Relaxed structures from a DFT study of a free-standing 1.42 nm thick (100) film of Mo (Im-3m); 9 atomic layers

They can include metastable forms, forms that only their symmetry keeps from distorting, and reference structures, such as a clean host or a free molecule. Many lattices were held, and may come from another functional.

A film (9 Mo atoms), relaxed in PBEsol:
9
Lattice="3.1541 0 0 0 3.1541 0 0 0 27.6" pbc="T T F"
Mo 0 0 7.742
Mo 1.577 1.577 9.09
Mo 0 0 10.694
Mo 1.577 1.577 12.247
Mo 0 0 13.8
Mo 1.577 1.577 15.353
Mo 0 0 16.906
Mo 1.577 1.577 18.51
Mo 0 0 19.858

A film (9 Mo atoms), relaxed in r2SCAN:
9
Lattice="3.1541 0 0 0 3.1541 0 0 0 27.6" pbc="T T F"
Mo 0 0 7.659
Mo 1.577 1.577 9.034
Mo 0 0 10.66
Mo 1.577 1.577 12.227
Mo 0 0 13.8
Mo 1.577 1.577 15.373
Mo 0 0 16.94
Mo 1.577 1.577 18.566
Mo 0 0 19.941
